Relaxed structures from a DFT study of these cases:
- an O vacancy with added N near the interface of amorphous SiO2 on amorphous InGaZnO4 (model 2)
- an O vacancy near the interface of amorphous SiO2 on amorphous InGaZnO4 (model 2)

They can include metastable forms and reference structures, such as a clean host or a free molecule. Learned potentials proposed many of the starting structures, and made any amorphous part.

A periodic cell (Ga20In20NO149Si35Zn20, charge -1), relaxed in r2SCAN:
245
Lattice="11 0 0 0 11 0 0 0 26.7144" pbc="T T T"
In 8.394 5.793 0.109
In 10.991 9.036 0.084
Zn 9.017 1.155 0.243
O 6.978 1.45 0.16
O 3.512 9.068 0.153
O 7.237 3.957 0.534
Zn 10.708 3.518 0.628
O 6.706 6.929 0.745
O 6.803 9.507 0.92
O 9.743 10.546 1.003
Zn 5.92 0.208 1.086
Ga 2.536 10.531 1.123
Zn 2.658 7.574 1.254
O 9.719 7.806 1.297
Zn 2.332 2.551 1.748
O 3.955 6.249 1.682
O 4.218 0.049 1.82
O 9.514 2.407 1.78
O 1.429 9.182 1.82
O 0.999 4.071 2.026
O 9.064 5.323 2.099
O 1.612 0.851 2.171
In 8.484 9.231 2.287
Zn 10.687 6.561 2.378
Zn 10.549 0.736 2.465
In 7.875 3.433 2.596
In 5.713 6.663 2.596
O 3.553 3.346 2.923
O 1.483 6.837 2.924
In 2.831 5.249 3.192
O 6.573 1.982 3.339
O 7.463 7.639 3.459
Ga 4.541 10.261 3.492
O 8.913 10.836 3.542
O 6.731 5.065 3.638
Ga 1.604 8.585 3.653
O 3.509 8.757 3.709
In 0.041 3.626 3.816
O 6.348 10.196 3.753
Ga 8.477 5.973 3.855
Zn 4.79 2.397 4.02
O 0.135 1.648 4.243
Zn 1.891 0.839 4.308
O 9.116 4.065 4.402
O 4.417 6.265 4.405
O 10.068 6.726 4.41
O 3.841 0.632 4.511
Ga 7.334 0.68 4.458
O 0.89 10.018 4.618
O 1.524 4.649 5.07
Zn 6.872 8.68 5.119
Zn 10.052 0.098 5.162
Ga 5.696 5.14 5.329
Ga 3.693 7.719 5.457
O 1.765 7.773 5.537
O 4.519 3.653 5.572
O 8.623 1.38 5.653
O 5.016 9.016 5.952
Ga 2.731 3.627 6.144
O 6.613 6.735 6.1
O 8.315 9.572 6.07
O 6.174 0.963 6.22
In 0.204 6.33 6.159
O 2.306 1.816 6.263
O 6.999 4.218 6.397
In 4.305 0.064 6.524
In 9.04 3.283 6.452
Ga 1.061 9.489 6.465
O 10.963 10.987 6.928
O 3.962 6.668 7.013
O 9.486 5.344 7.052
O 2.677 9.874 7.242
Zn 7.872 0.408 7.3
Zn 6.15 2.683 7.283
Ga 7.689 5.799 7.309
Ga 0.853 1.506 7.429
O 10.845 8.32 7.423
O 10.888 3.07 7.481
Zn 5.551 7.745 7.492
Ga 9.018 8.836 7.572
O 2.781 4.118 7.904
O 8.036 2.284 8.127
O 1.049 6.089 8.188
O 8.148 7.41 8.333
Ga 2.958 5.971 8.362
O 4.407 0.614 8.578
O 8.36 10.135 8.761
Zn 3.318 2.494 8.865
Zn 0.189 4.433 8.9
O 5.373 3.053 8.995
O 5.394 8.751 9.04
O 1.652 1.401 9.082
O 7.158 5.243 9.052
Ga 0.653 7.819 9.216
In 3.507 9.716 9.167
O 2.565 7.744 9.527
Ga 8.591 2.698 9.813
O 4.172 5.767 9.782
Ga 8.701 6.168 9.784
Ga 5.635 4.625 9.931
O 0.514 9.585 10.004
Zn 9.825 10.563 9.996
O 9.949 1.498 10.166
O 9.451 4.382 10.159
O 10.287 7.109 10.184
In 6.988 8.907 10.332
In 5.247 1.336 10.447
Ga 0.684 1.984 10.524
O 1.023 3.812 10.727
O 3.644 2.623 10.833
O 7.325 2.111 11.061
Ga 3.743 7.072 11.122
O 3.494 10.592 11.052
O 7.882 7.114 11.159
O 6.075 10.605 11.321
O 8.722 9.742 11.484
Ga 2.676 3.915 11.622
In 1.572 10.112 11.728
O 5.834 4.681 11.755
O 5.343 7.835 11.856
O 0.924 1.097 12.096
Zn 10.026 4.694 12.147
O 2.981 5.679 12.203
In 9.669 7.965 12.224
O 2.729 8.259 12.264
In 7.645 0.391 12.413
Zn 7.015 3.379 12.675
In 4.424 9.619 12.737
In 6.813 6.293 12.792
O 10.8 6.328 12.793
Zn 1.505 6.968 13.097
N 8.27 4.717 13.322
O 0.292 9.108 13.256
O 2.628 3.404 13.4
O 6.207 1.809 13.468
O 10.411 3.344 13.753
O 8.185 7.693 13.818
O 2.446 10.497 13.797
O 8.958 0.647 13.88
In 1.033 2.058 13.913
In 3.549 5.05 14.202
O 5.604 10.444 14.194
O 5.322 6.223 14.4
Si 1.138 9.843 14.46
Si 9.194 4.053 14.604
Si 5.65 0.962 14.742
O 0.189 0.055 15.024
O 2.228 6.453 15.045
O 4.208 1.529 15.241
Si 9.547 10.975 15.185
Si 8.188 8.123 15.369
O 8.218 3.073 15.482
O 9.024 9.489 15.489
O 4.041 8.234 15.589
Si 5.327 7.249 15.686
O 1.431 8.858 15.701
O 1.709 2.453 15.762
O 9.901 4.943 15.81
O 6.617 8.172 15.808
O 6.63 1.092 16.047
Si 2.539 7.732 16.002
Si 3.234 2.415 16.15
O 3.943 3.986 16.143
O 9.239 0.849 16.504
Si 7.981 1.858 16.508
O 8.83 7.159 16.482
O 5.125 6.243 16.95
Si 9.421 5.8 17.089
Si 4.687 4.765 17.414
O 2.559 7.509 17.596
O 3.247 1.974 17.698
O 5.947 3.921 17.886
O 7.945 2.383 18.04
O 8.303 5.031 17.979
O 10.578 6.205 18.155
O 0.8 0.797 18.402
Si 7.421 3.813 18.549
O 3.656 4.849 18.633
Si 2.072 1.787 18.785
Si 2.6 7.927 19.155
O 1.437 3.195 19.266
O 9.895 9.797 19.251
O 3.011 9.468 19.416
Si 10.893 0.07 19.549
Si 10.883 6.567 19.707
O 1.162 7.546 19.769
O 2.924 1.089 19.98
O 3.68 7.065 19.979
Si 3.824 5.473 20.125
O 7.375 3.841 20.163
O 9.968 1.159 20.341
O 9.725 7.45 20.446
O 0.154 5.164 20.499
Si 2.588 10.601 20.507
Si 9.323 9.013 20.601
O 0.991 10.51 20.617
Si 1.291 4.011 20.656
O 5.283 5.262 20.714
O 2.684 4.768 21.02
O 7.73 9.073 20.966
Si 6.495 4.452 21.379
Si 9.425 0.618 21.78
O 1.023 2.895 21.797
O 9.853 10.007 21.831
O 7.801 0.566 21.879
O 3.227 10.45 21.955
Si 7.275 10.041 22.221
O 5.842 3.266 22.259
O 7.345 5.472 22.269
O 5.685 9.898 22.328
O 10.06 1.549 22.931
Si 4.415 10.611 23.016
Si 0.484 2.29 23.187
O 4.86 1.117 23.376
O 9.627 5.009 23.413
O 8.799 7.422 23.372
Si 8.261 5.892 23.532
Si 5.292 2.643 23.624
O 7.881 9.771 23.709
O 1.392 1.233 24.036
O 3.939 3.374 24.196
O 0.483 3.502 24.239
O 0.944 6.026 24.291
Si 8.878 8.682 24.392
O 3.889 9.92 24.367
Si 10.782 4.914 24.514
O 6.452 2.824 24.755
O 3.224 7.362 24.816
O 10.325 9.161 24.847
O 7.56 5.648 24.937
Si 2.059 6.393 25.407
Si 3.999 8.678 25.386
O 5.583 8.353 25.465
Si 1.204 1.28 25.666
Si 3.457 3.535 25.732
O 8.155 8.214 25.794
O 2.753 4.975 25.925
O 10.232 4.923 26.059
O 10.779 1.842 26.193
O 2.372 2.379 26.263
O 1.536 10.823 26.272
Si 6.366 2.911 26.38
O 1.302 7.166 26.604
Si 6.739 8.281 26.562
O 4.76 3.185 26.673

A periodic cell (Ga20In20NO149Si35Zn20, charge +1), relaxed in r2SCAN:
245
Lattice="11 0 0 0 11 0 0 0 26.7144" pbc="T T T"
In 8.377 5.744 0.075
In 10.994 9.023 0.087
Zn 9.016 1.155 0.233
O 6.978 1.431 0.168
O 3.525 9.042 0.168
O 7.236 3.927 0.544
Zn 10.723 3.507 0.609
O 6.706 6.883 0.75
O 6.793 9.46 0.916
Zn 5.88 0.141 0.96
O 9.732 10.549 1.031
Ga 2.546 10.508 1.118
Zn 2.659 7.552 1.245
O 9.737 7.828 1.335
Zn 2.349 2.533 1.708
O 3.944 6.219 1.689
O 4.228 0.041 1.808
O 9.54 2.4 1.799
O 1.439 9.169 1.828
O 1.017 4.057 2.016
O 9.072 5.318 2.09
O 1.625 0.835 2.191
In 8.463 9.211 2.289
Zn 10.696 6.54 2.356
Zn 10.558 0.72 2.459
In 7.882 3.416 2.583
In 5.71 6.63 2.587
O 1.478 6.822 2.938
O 3.503 3.292 2.985
In 2.817 5.221 3.177
O 6.598 1.989 3.39
O 7.455 7.617 3.462
Ga 4.565 10.236 3.465
O 6.743 5.043 3.637
Ga 1.614 8.573 3.646
O 8.947 10.819 3.551
O 3.523 8.738 3.717
In 0.045 3.586 3.784
Ga 8.481 5.963 3.832
O 6.371 10.163 3.763
Zn 4.802 2.368 4.016
O 0.132 1.607 4.248
Zn 1.913 0.831 4.298
O 9.133 4.039 4.4
O 4.423 6.224 4.413
O 10.056 6.71 4.428
O 3.862 0.592 4.508
Ga 7.332 0.652 4.457
O 0.885 9.995 4.63
O 1.522 4.625 5.067
Zn 6.882 8.641 5.124
Zn 10.069 0.025 5.163
Ga 5.72 5.112 5.321
Ga 3.708 7.682 5.45
O 1.781 7.759 5.541
O 4.562 3.608 5.605
O 8.643 1.292 5.672
O 5.031 8.976 5.964
Ga 2.749 3.602 6.112
In 0.234 6.306 6.12
O 6.633 6.7 6.122
O 8.336 9.532 6.069
O 6.191 0.931 6.224
O 2.309 1.79 6.23
In 9.023 3.231 6.406
O 7.034 4.194 6.395
In 4.323 0.014 6.513
Ga 1.084 9.446 6.471
O 10.968 10.947 6.924
O 3.955 6.642 7.028
O 9.538 5.284 7.121
Zn 6.121 2.672 7.247
Zn 7.855 0.364 7.314
Ga 7.722 5.766 7.318
O 2.683 9.864 7.259
Ga 0.867 1.47 7.398
O 10.858 2.996 7.423
O 10.861 8.292 7.442
Zn 5.551 7.7 7.494
Ga 9.041 8.806 7.572
O 2.784 4.079 7.878
O 8.005 2.252 8.122
O 1.051 6.065 8.179
O 8.19 7.373 8.349
Ga 2.95 5.919 8.36
O 4.417 0.596 8.57
Zn 10.986 4.48 8.678
Zn 3.335 2.472 8.837
O 8.356 10.096 8.768
O 5.375 3.043 8.984
O 5.4 8.714 9.039
O 1.663 1.409 9.058
O 7.167 5.216 9.058
Ga 0.644 7.785 9.227
In 3.524 9.685 9.172
O 2.554 7.722 9.548
Ga 8.588 2.664 9.802
O 4.125 5.71 9.818
Ga 8.693 6.145 9.812
Ga 5.631 4.623 9.918
O 0.473 9.545 10.019
Zn 9.806 10.553 10.022
O 9.961 1.484 10.123
O 9.469 4.351 10.146
O 10.314 7.031 10.239
In 7.01 8.915 10.292
In 5.258 1.317 10.428
Ga 0.693 1.964 10.499
O 3.65 2.597 10.81
O 1.028 3.784 10.829
O 7.336 2.112 11.084
Ga 3.669 7.052 11.137
O 3.472 10.56 11.055
O 7.855 7.097 11.163
O 6.067 10.59 11.287
O 8.705 9.721 11.505
Ga 2.739 3.897 11.641
O 5.871 4.679 11.742
In 1.546 10.07 11.723
Zn 10.547 4.615 11.913
O 5.279 7.828 11.864
O 0.895 1.06 12.07
O 2.936 5.663 12.242
In 9.632 7.931 12.237
O 2.678 8.236 12.287
In 7.572 0.327 12.477
Zn 7.041 3.367 12.626
O 10.734 6.258 12.847
In 6.691 6.364 12.773
In 4.377 9.609 12.76
Zn 1.437 7 13.194
O 0.289 9.021 13.289
O 2.666 3.359 13.405
O 6.176 1.869 13.46
N 8.122 4.704 13.501
O 10.433 3.425 13.637
O 8.136 7.65 13.794
O 2.421 10.482 13.785
O 8.945 0.68 13.864
In 1.042 2.026 13.872
O 5.647 10.504 14.125
In 3.481 5.04 14.262
O 5.278 6.2 14.408
Si 1.122 9.823 14.471
Si 9.291 4.062 14.626
Si 5.626 1.012 14.737
O 0.161 0.047 14.978
O 2.176 6.471 15.074
O 4.164 1.505 15.239
Si 9.521 10.961 15.158
Si 8.166 8.093 15.349
O 8.989 9.47 15.4
O 8.344 3.035 15.456
O 4.024 8.224 15.587
O 1.665 2.459 15.723
Si 5.3 7.224 15.702
O 1.428 8.881 15.735
O 9.982 4.947 15.815
O 6.601 8.14 15.799
O 6.616 1.163 16.023
Si 2.524 7.744 16.044
Si 3.185 2.396 16.152
O 3.905 3.963 16.158
O 8.858 7.143 16.433
O 9.207 0.789 16.501
Si 7.998 1.852 16.509
O 5.086 6.219 16.953
Si 9.443 5.802 17.092
Si 4.665 4.738 17.433
O 2.555 7.511 17.626
O 3.178 1.937 17.685
O 5.945 3.9 17.86
O 8.288 5.028 17.919
O 7.968 2.397 18.023
O 10.569 6.21 18.175
O 0.755 0.778 18.422
Si 7.419 3.82 18.535
O 3.643 4.815 18.652
Si 2.028 1.763 18.805
Si 2.59 7.916 19.196
O 1.409 3.181 19.272
O 9.868 9.774 19.278
O 3.003 9.454 19.456
Si 10.862 0.048 19.58
Si 10.87 6.557 19.738
O 1.149 7.534 19.795
O 2.899 1.075 19.988
O 3.668 7.037 19.997
O 7.378 3.854 20.142
Si 3.807 5.446 20.147
O 9.935 1.134 20.372
O 0.135 5.147 20.512
O 9.705 7.428 20.472
Si 2.567 10.593 20.536
Si 9.299 8.99 20.63
O 0.969 10.496 20.64
Si 1.269 3.991 20.668
O 5.269 5.231 20.721
O 2.665 4.741 21.036
O 7.707 9.047 20.992
Si 6.499 4.443 21.375
Si 9.401 0.592 21.815
O 0.998 2.871 21.804
O 7.779 0.538 21.924
O 9.831 9.98 21.862
O 3.197 10.459 21.99
O 7.352 5.476 22.247
Si 7.247 10.011 22.245
O 5.87 3.25 22.263
O 5.657 9.874 22.343
O 10.046 1.522 22.963
Si 4.4 10.604 23.033
Si 0.471 2.265 23.196
O 4.859 1.106 23.392
O 9.617 4.967 23.412
O 8.834 7.392 23.393
Si 8.262 5.869 23.519
Si 5.3 2.631 23.62
O 7.842 9.72 23.738
O 1.389 1.21 24.044
O 3.948 3.369 24.197
O 0.485 3.477 24.255
O 0.929 6.011 24.296
Si 8.872 8.656 24.403
O 3.89 9.918 24.398
Si 10.776 4.888 24.508
O 6.452 2.807 24.763
O 3.207 7.35 24.825
O 7.538 5.617 24.914
O 10.301 9.183 24.874
Si 2.046 6.374 25.408
Si 3.998 8.656 25.387
O 5.579 8.311 25.467
Si 1.204 1.26 25.666
Si 3.457 3.524 25.726
O 8.166 8.156 25.811
O 2.742 4.958 25.933
O 10.226 4.905 26.059
O 10.781 1.819 26.211
O 2.375 2.358 26.273
O 1.529 10.805 26.29
Si 6.357 2.89 26.38
O 1.291 7.146 26.615
Si 6.738 8.229 26.556
O 4.753 3.17 26.684

A periodic cell (Ga20In20NO149Si35Zn20, charge +1), relaxed in HSE06:
245
Lattice="11 0 0 0 11 0 0 0 26.7144" pbc="T T T"
In 8.365 5.715 0.052
In 0.01 9.045 0.054
O 3.547 9.069 0.131
Zn 9.009 1.155 0.199
O 6.954 1.426 0.157
O 7.22 3.925 0.54
Zn 10.718 3.513 0.611
O 6.728 6.883 0.725
Zn 5.872 0.103 0.922
O 6.823 9.45 0.896
O 9.755 10.556 0.959
Ga 2.549 10.539 1.097
Zn 2.693 7.589 1.229
O 9.791 7.852 1.318
O 9.509 2.404 1.75
Zn 2.34 2.583 1.735
O 3.986 6.271 1.712
O 4.229 0.044 1.793
O 1.471 9.19 1.807
O 0.99 4.093 2.027
O 9.066 5.343 2.054
O 1.632 0.867 2.151
In 8.529 9.236 2.229
Zn 10.743 6.544 2.31
Zn 10.57 0.757 2.404
In 7.91 3.453 2.574
In 5.751 6.674 2.577
O 1.511 6.849 2.949
O 3.483 3.347 3.023
In 2.864 5.282 3.192
O 6.609 2.05 3.369
O 7.478 7.664 3.429
Ga 4.557 10.287 3.469
O 8.948 10.823 3.497
O 6.769 5.098 3.635
Ga 1.647 8.61 3.626
O 3.543 8.776 3.721
In 0.093 3.632 3.823
Ga 8.509 6.014 3.785
O 6.354 10.22 3.761
Zn 4.816 2.412 4.026
Zn 1.916 0.843 4.24
O 0.16 1.661 4.229
Ga 7.395 0.679 4.337
O 9.163 4.083 4.366
O 4.441 6.279 4.429
O 10.084 6.731 4.396
O 3.857 0.642 4.502
O 0.927 10.024 4.612
Zn 10.09 0.122 5.121
O 1.545 4.677 5.095
Zn 6.88 8.708 5.086
Ga 5.748 5.17 5.306
Ga 3.723 7.734 5.459
O 1.804 7.807 5.548
O 8.603 1.359 5.596
O 4.59 3.679 5.603
O 5.024 9.039 5.967
Ga 2.786 3.649 6.118
In 0.273 6.367 6.071
O 6.638 6.766 6.109
O 8.313 9.599 6.058
O 6.133 1.01 6.275
O 2.353 1.846 6.264
In 8.996 3.264 6.346
O 7.054 4.267 6.4
In 4.301 0.091 6.516
Ga 1.105 9.513 6.451
O 10.993 -0.001 6.91
O 9.546 5.367 7.08
O 3.955 6.725 7.075
Zn 7.823 0.416 7.217
Zn 6.131 2.74 7.254
O 10.844 3.057 7.337
Ga 7.733 5.843 7.287
O 2.693 9.915 7.28
Ga 0.869 1.539 7.367
O 10.879 8.338 7.416
Zn 5.56 7.778 7.479
Ga 9.076 8.876 7.512
O 2.853 4.125 7.885
O 8.04 2.3 8.079
O 1.075 6.111 8.177
O 8.204 7.472 8.32
Ga 2.985 5.932 8.381
Zn 10.864 4.581 8.542
O 4.396 0.658 8.617
O 8.396 10.172 8.72
Zn 3.336 2.506 8.856
O 1.627 1.524 9.045
O 5.475 3.095 9.048
O 7.114 5.377 9.034
O 5.415 8.796 9.035
Ga 0.628 7.793 9.195
In 3.537 9.739 9.17
O 2.55 7.747 9.608
Ga 8.602 2.692 9.747
Ga 8.649 6.236 9.78
O 4.128 5.698 9.909
Zn 9.865 10.619 9.946
Ga 5.685 4.669 9.965
O 0.475 9.541 9.994
O 9.968 1.538 10.12
O 9.426 4.418 10.06
In 7.105 9.063 10.132
O 10.283 7.063 10.22
In 5.316 1.399 10.396
Ga 0.68 2.042 10.494
O 3.699 2.68 10.832
O 0.979 3.817 10.979
O 7.4 2.059 11.061
Ga 3.548 7.098 11.148
O 7.817 7.236 11.129
O 3.389 10.573 11.059
O 6.06 10.625 11.273
O 8.74 9.779 11.455
Ga 2.721 3.95 11.637
In 1.48 10.052 11.726
O 6.256 4.703 11.788
O 5.152 7.869 11.812
Zn 10.443 4.736 11.883
O 0.888 1.048 12.001
In 9.62 7.965 12.203
O 2.956 5.697 12.296
In 7.622 0.34 12.428
O 2.641 8.321 12.396
In 6.513 6.57 12.642
In 4.404 9.67 12.632
Zn 7.318 3.296 12.653
O 10.761 6.355 12.826
N 9.223 3.813 13.326
Zn 1.446 7.016 13.257
O 0.185 9.111 13.267
O 2.729 3.375 13.389
O 6.292 1.86 13.528
In 1.449 1.761 13.814
O 8.124 7.354 13.799
O 10.242 2.668 13.905
O 2.149 10.706 13.901
O 5.443 10.505 14.13
O 8.515 0.105 14.164
In 3.494 5.023 14.297
O 5.303 6.168 14.396
Si 0.933 9.844 14.529
Si 5.571 1 14.713
Si 9.475 3.58 15.025
O 4.106 1.591 15.133
O 2.195 6.422 15.106
O 10.912 10.889 15.216
Si 8.168 7.735 15.381
Si 9.322 10.575 15.402
O 4.035 8.197 15.572
O 1.426 8.812 15.649
O 9.146 8.977 15.631
O 1.668 2.5 15.672
Si 5.295 7.194 15.695
O 8.301 2.811 15.775
O 6.63 8.055 15.794
O 10.213 4.572 16.041
Si 2.536 7.726 16.027
O 6.393 1.067 16.115
Si 3.177 2.423 16.151
O 3.926 3.962 16.198
O 8.618 6.521 16.329
O 8.877 0.368 16.733
Si 7.798 1.555 16.711
O 5.057 6.213 16.95
Si 9.508 5.509 17.205
Si 4.728 4.723 17.452
O 2.544 7.534 17.608
O 3.167 1.907 17.657
O 6.081 3.97 17.788
O 8.58 4.609 18.146
O 7.721 2.091 18.224
O 10.54 6.278 18.16
O 0.754 0.794 18.42
Si 7.416 3.615 18.639
O 3.759 4.747 18.707
Si 2.034 1.762 18.8
Si 2.598 7.924 19.177
O 1.441 3.191 19.26
O 9.89 9.777 19.273
O 3.016 9.456 19.438
Si 10.874 0.052 19.58
Si 10.876 6.579 19.735
O 1.164 7.537 19.781
O 3.682 7.034 19.946
O 2.917 1.073 19.967
O 7.259 3.741 20.216
Si 3.831 5.456 20.172
O 9.951 1.143 20.36
O 0.138 5.15 20.464
O 9.724 7.448 20.474
Si 2.587 10.594 20.519
Si 9.315 9.009 20.626
O 0.991 10.502 20.623
Si 1.277 4.004 20.654
O 5.265 5.296 20.817
O 2.655 4.775 21.026
O 7.726 9.07 20.974
Si 6.458 4.432 21.437
Si 9.417 0.61 21.805
O 1.002 2.891 21.788
O 9.851 10.002 21.845
O 7.799 0.554 21.908
O 3.226 10.459 21.961
O 7.388 5.436 22.243
Si 7.272 10.03 22.234
O 5.797 3.26 22.306
O 5.684 9.897 22.32
O 10.061 1.544 22.943
Si 4.417 10.598 23.017
Si 0.483 2.288 23.187
O 4.849 1.095 23.412
O 9.652 5.006 23.403
O 8.809 7.404 23.356
Si 8.281 5.874 23.509
Si 5.262 2.62 23.658
O 7.874 9.739 23.717
O 1.398 1.238 24.033
O 3.914 3.354 24.219
O 0.495 3.499 24.236
O 0.959 6.018 24.297
Si 8.889 8.655 24.38
O 3.902 9.885 24.354
Si 10.797 4.91 24.508
O 6.423 2.81 24.779
O 3.244 7.335 24.815
O 10.328 9.144 24.836
O 7.554 5.615 24.894
Si 2.071 6.384 25.408
Si 4.022 8.649 25.368
O 5.603 8.318 25.451
Si 1.205 1.284 25.656
Si 3.446 3.533 25.747
O 8.183 8.158 25.783
O 2.757 4.973 25.949
O 10.233 4.919 26.047
O 10.783 1.84 26.18
O 2.36 2.383 26.28
O 1.543 10.828 26.261
Si 6.338 2.883 26.395
Si 6.764 8.227 26.535
O 1.325 7.169 26.603
O 4.739 3.174 26.699

A periodic cell (Ga20In20NO149Si35Zn20, net moment 1 μB), relaxed in HSE06:
245
Lattice="11 0 0 0 11 0 0 0 26.7144" pbc="T T T"
O 6.951 1.407 0.132
In 8.346 5.694 0.056
In 10.999 9.041 0.08
O 3.533 9.069 0.127
Zn 9.012 1.146 0.207
O 7.224 3.9 0.532
Zn 10.706 3.511 0.622
O 6.721 6.873 0.734
Zn 5.878 0.103 0.944
O 6.818 9.442 0.912
O 9.749 10.554 0.984
Ga 2.545 10.539 1.106
Zn 2.684 7.582 1.23
O 9.781 7.859 1.349
O 9.494 2.395 1.747
Zn 2.334 2.582 1.732
O 3.981 6.271 1.711
O 4.231 0.03 1.802
O 1.467 9.185 1.809
O 0.979 4.079 2.031
O 9.053 5.331 2.059
O 1.635 0.867 2.155
Zn 10.723 6.54 2.338
In 8.512 9.237 2.269
Zn 10.557 0.754 2.429
In 7.899 3.428 2.593
In 5.745 6.661 2.594
O 1.506 6.843 2.939
O 3.514 3.358 2.972
In 2.863 5.278 3.202
O 6.601 2.026 3.39
O 7.472 7.645 3.451
Ga 4.556 10.276 3.482
O 8.925 10.822 3.533
O 6.761 5.077 3.642
Ga 1.637 8.598 3.635
O 3.532 8.771 3.729
In 0.087 3.63 3.838
Ga 8.498 5.986 3.803
O 6.352 10.199 3.774
Zn 4.801 2.411 4.021
O 0.15 1.652 4.222
Zn 1.908 0.833 4.269
Ga 7.356 0.671 4.422
O 9.151 4.057 4.374
O 4.447 6.275 4.421
O 10.079 6.7 4.405
O 3.857 0.635 4.512
O 0.918 10.016 4.614
Zn 10.083 0.108 5.14
O 1.546 4.665 5.082
Zn 6.882 8.687 5.116
Ga 5.738 5.153 5.327
Ga 3.714 7.727 5.46
O 1.785 7.793 5.542
O 8.616 1.343 5.644
O 4.562 3.674 5.588
O 5.029 9.017 5.975
Ga 2.769 3.642 6.135
In 0.248 6.362 6.107
O 6.636 6.726 6.138
O 8.309 9.567 6.1
O 6.165 0.969 6.252
O 2.338 1.836 6.263
In 9.008 3.244 6.383
O 7.045 4.226 6.402
In 4.313 0.066 6.524
Ga 1.095 9.498 6.463
O 10.996 10.989 6.913
O 3.945 6.697 7.039
O 9.546 5.314 7.081
Zn 7.853 0.388 7.284
Zn 6.154 2.695 7.273
Ga 7.735 5.794 7.319
O 2.695 9.894 7.269
Ga 0.878 1.511 7.398
O 10.855 3.027 7.371
O 10.87 8.34 7.442
Zn 5.549 7.742 7.496
Ga 9.048 8.841 7.576
O 2.804 4.132 7.891
O 8.044 2.28 8.129
O 1.041 6.106 8.164
O 8.221 7.393 8.341
Ga 2.944 5.966 8.367
O 4.411 0.616 8.596
Zn 10.915 4.54 8.585
O 8.364 10.12 8.779
Zn 3.322 2.52 8.872
O 5.393 3.079 9
O 1.64 1.474 9.073
O 7.171 5.266 9.061
O 5.416 8.737 9.06
Ga 0.638 7.824 9.229
In 3.544 9.704 9.174
O 2.544 7.749 9.552
Ga 8.601 2.698 9.807
O 4.131 5.758 9.817
Ga 8.687 6.194 9.82
Ga 5.632 4.666 9.91
O 0.468 9.571 10.048
Zn 9.811 10.588 10.024
O 9.484 4.394 10.129
O 9.962 1.519 10.172
O 10.309 7.071 10.244
In 7.024 8.975 10.292
In 5.29 1.362 10.401
Ga 0.692 1.992 10.53
O 3.689 2.616 10.849
O 1.061 3.783 10.907
O 7.354 2.144 11.093
Ga 3.66 7.07 11.149
O 3.456 10.543 11.058
O 7.848 7.146 11.172
O 6.074 10.639 11.288
O 8.702 9.754 11.514
Ga 2.769 3.893 11.688
O 5.89 4.738 11.729
In 1.544 10.09 11.741
Zn 10.616 4.693 11.888
O 5.258 7.852 11.888
O 0.906 1.083 12.102
In 9.622 7.965 12.244
O 2.966 5.668 12.257
O 2.665 8.248 12.292
In 7.593 0.388 12.45
Zn 6.96 3.39 12.652
In 4.368 9.632 12.746
In 6.665 6.415 12.774
O 10.719 6.307 12.855
Zn 1.418 7.043 13.201
O 0.278 9.053 13.305
O 6.18 1.835 13.475
O 2.654 3.402 13.46
O 10.375 3.446 13.625
N 8.033 4.74 13.614
O 8.116 7.685 13.804
O 2.411 10.489 13.794
O 8.902 0.623 13.912
In 1.008 2.087 13.877
O 5.574 10.478 14.162
In 3.467 5.093 14.278
O 5.266 6.23 14.431
Si 1.113 9.851 14.482
Si 5.611 0.987 14.741
Si 9.26 4.048 14.653
O 0.144 0.058 15.003
O 2.169 6.51 15.084
O 4.17 1.54 15.241
Si 9.511 10.933 15.197
Si 8.161 8.083 15.366
O 8.336 3.009 15.487
O 9.02 9.432 15.465
O 4.024 8.243 15.634
O 1.654 2.448 15.731
Si 5.295 7.244 15.727
O 1.431 8.914 15.749
O 9.986 4.909 15.842
O 6.602 8.144 15.835
O 6.601 1.127 16.031
Si 3.177 2.415 16.141
Si 2.518 7.773 16.055
O 3.878 3.991 16.167
O 8.827 7.089 16.426
O 9.183 0.755 16.538
Si 7.978 1.819 16.518
O 5.077 6.231 16.971
Si 9.442 5.776 17.101
Si 4.662 4.746 17.432
O 2.53 7.514 17.633
O 3.183 1.959 17.676
O 5.951 3.913 17.827
O 8.313 4.994 17.95
O 7.93 2.365 18.034
O 10.566 6.221 18.172
O 0.77 0.793 18.418
Si 7.407 3.799 18.528
O 3.67 4.813 18.674
Si 2.041 1.777 18.794
Si 2.586 7.921 19.195
O 1.423 3.189 19.273
O 9.892 9.786 19.261
O 3.003 9.457 19.444
Si 10.877 0.061 19.568
Si 10.872 6.564 19.729
O 1.153 7.534 19.803
O 2.917 1.079 19.967
O 3.67 7.048 19.993
O 7.336 3.844 20.131
Si 3.81 5.461 20.159
O 9.945 1.143 20.353
O 0.133 5.152 20.497
O 9.713 7.445 20.454
Si 2.58 10.603 20.517
Si 9.315 9.007 20.606
O 0.984 10.516 20.629
Si 1.271 4.004 20.663
O 5.258 5.258 20.765
O 2.656 4.765 21.035
O 7.726 9.067 20.962
Si 6.491 4.443 21.375
Si 9.415 0.604 21.794
O 1 2.887 21.796
O 9.844 9.996 21.835
O 7.797 0.547 21.904
O 3.225 10.463 21.961
O 7.372 5.46 22.229
Si 7.275 10.02 22.226
O 5.869 3.248 22.257
O 5.686 9.885 22.313
O 10.053 1.535 22.939
Si 4.426 10.603 23.005
Si 0.473 2.282 23.187
O 4.872 1.103 23.372
O 9.63 4.993 23.406
O 8.813 7.397 23.369
Si 8.265 5.872 23.506
Si 5.302 2.628 23.612
O 7.873 9.729 23.713
O 1.389 1.233 24.03
O 3.951 3.362 24.178
O 0.478 3.494 24.237
O 0.943 6.014 24.293
Si 8.883 8.651 24.391
O 3.923 9.903 24.356
Si 10.781 4.905 24.508
O 6.45 2.804 24.751
O 3.226 7.356 24.795
O 7.536 5.614 24.891
O 10.318 9.144 24.857
Si 2.067 6.387 25.392
Si 4.016 8.658 25.366
O 5.593 8.309 25.466
Si 1.208 1.286 25.656
Si 3.462 3.531 25.706
O 8.172 8.155 25.79
O 2.776 4.976 25.905
O 10.218 4.914 26.047
O 10.787 1.84 26.186
O 2.37 2.39 26.25
O 1.546 10.833 26.264
Si 6.348 2.868 26.369
Si 6.756 8.22 26.55
O 1.324 7.159 26.596
O 4.751 3.166 26.659
